Relaxed structures from a DFT study of a free-standing 0.75 nm thick (100) film of RuAl (Pm-3m); 5 atomic layers, both faces Al-terminated, with 5.6 Cl atoms/nm² adsorbed in an ordered layer on the top face

They can include metastable forms, forms that only their symmetry keeps from distorting, and reference structures, such as a clean host or a free molecule. Many lattices were held, and may come from another functional.

A film (6 Al, 1 Cl and 4 Ru atoms), relaxed in PBEsol:
11
Lattice="2.983 2.983 0 -2.983 2.983 0 0 0 21" pbc="T T F"
Al -1.48 1.497 7.625
Al 1.497 1.497 7.624
Ru -2.974 2.981 8.864
Ru 0.009 2.996 8.865
Al -1.439 1.496 10.431
Al 1.457 1.496 10.43
Ru 0.008 5.909 11.947
Ru 0.008 3.046 11.951
Al -1.393 1.493 13.319
Al 1.405 1.493 13.315
Cl -0.025 1.478 15.308

A film (6 Al, 1 Cl and 4 Ru atoms), relaxed in PBEsol:
11
Lattice="2.983 2.983 0 -2.983 2.983 0 0 0 21" pbc="T T F"
Al 1.428 1.449 7.641
Al 1.428 4.432 7.634
Ru -0.063 2.941 8.875
Ru 2.92 2.941 8.875
Al 1.428 4.432 10.434
Al 1.428 1.449 10.46
Ru -0.063 2.941 11.962
Ru 2.92 2.941 11.962
Al 1.428 4.432 13.233
Al 1.428 1.449 13.417
Cl 1.428 1.449 15.569

A film (6 Al, 1 Cl and 4 Ru atoms), relaxed in r2SCAN:
11
Lattice="2.983 2.983 0 -2.983 2.983 0 0 0 21" pbc="T T F"
Al 1.428 1.449 7.647
Al 1.428 4.432 7.639
Ru -0.063 2.941 8.869
Ru 2.92 2.941 8.869
Al 1.428 4.432 10.431
Al 1.428 1.449 10.46
Ru -0.063 2.941 11.964
Ru 2.92 2.941 11.964
Al 1.428 4.432 13.219
Al 1.428 1.449 13.425
Cl 1.428 1.449 15.573
